Relaxed crystal structures

Ba7LaRh3 (Cm), relaxed in vdW-DF-cx:
{"group": "Cm", "cell": {"a": 14.377, "b": 8.684, "c": 10.242, "beta": 133.35}, "sites": [["Ba", "2a", 0, 0, 0], ["Ba", "2a", 0.0625, 0, 0.6607], ["Ba", "2a", 0.5002, 0, 1.0007], ["Ba", "4b", 0.2481, 0.2453, 0.5095], ["Ba", "4b", 0.3137, 0.2458, 0.1571], ["La", "2a", 0.5413, 0, 0.6592], ["Rh", "2a", 0.2935, 0, 0.3464], ["Rh", "4b", 0.0325, 0.2604, 0.8243]]}

La2MgSb4 (P-4m2), relaxed in vdW-DF-cx:
{"group": "P-4m2", "cell": {"a": 4.33, "c": 11.173}, "sites": [["La", "2g", 0, 0.5, 0.2665], ["Mg", "1a", 0, 0, 0], ["Sb", "1c", 0.5, 0.5, 0.5], ["Sb", "1d", 0, 0, 0.5], ["Sb", "2g", 0, 0.5, 0.8329]]}

La2MgSb4 (P-4m2), no spin, relaxed in vdW-DF-cx:
{"group": "P-4m2", "cell": {"a": 4.328, "c": 11.177}, "sites": [["La", "2g", 0, 0.5, 0.2668], ["Mg", "1a", 0, 0, 0], ["Sb", "1c", 0.5, 0.5, 0.5], ["Sb", "1d", 0, 0, 0.5], ["Sb", "2g", 0, 0.5, 0.8329]]}

LaGeBi (Cmcm), relaxed in vdW-DF-cx:
{"group": "Cmcm", "cell": {"a": 4.552, "b": 17.349, "c": 4.201}, "sites": [["La", "4c", 0, 0.0963, 0.25], ["Ge", "4c", 0, 0.4537, 0.25], ["Bi", "4c", 0, 0.7469, 0.25]]}

Ca2LaIr (Cmcm), relaxed in vdW-DF-cx:
{"group": "Cmcm", "cell": {"a": 3.987, "b": 12.744, "c": 9.416}, "sites": [["Ca", "8f", 0, 0.1523, 0.0695], ["La", "4c", 0, 0.4185, 0.25], ["Ir", "4c", 0, 0.7719, 0.25]]}

Ca2LaIr (Pnma), relaxed in vdW-DF-cx:
{"group": "Pnma", "cell": {"a": 7.546, "b": 9.544, "c": 6.473}, "sites": [["La", "4c", 0.0462, 0.25, 0.8564], ["Ca", "8d", 0.1703, 0.0672, 0.3371], ["Ir", "4c", 0.8733, 0.25, 0.4778]]}

LaSnBi (Cmcm), relaxed in vdW-DF-cx:
{"group": "Cmcm", "cell": {"a": 4.64, "b": 17.496, "c": 4.457}, "sites": [["La", "4c", 0, 0.1018, 0.25], ["Sn", "4c", 0, 0.445, 0.25], ["Bi", "4c", 0, 0.7485, 0.25]]}

LaNbSi (P4/nmm), relaxed in vdW-DF-cx:
{"group": "P4/nmm", "origin": 2, "cell": {"a": 4.019, "c": 8.271}, "sites": [["La", "2c", 0.25, 0.25, 0.3556], ["Nb", "2a", 0.75, 0.25, 0], ["Si", "2c", 0.25, 0.25, 0.7821]]}
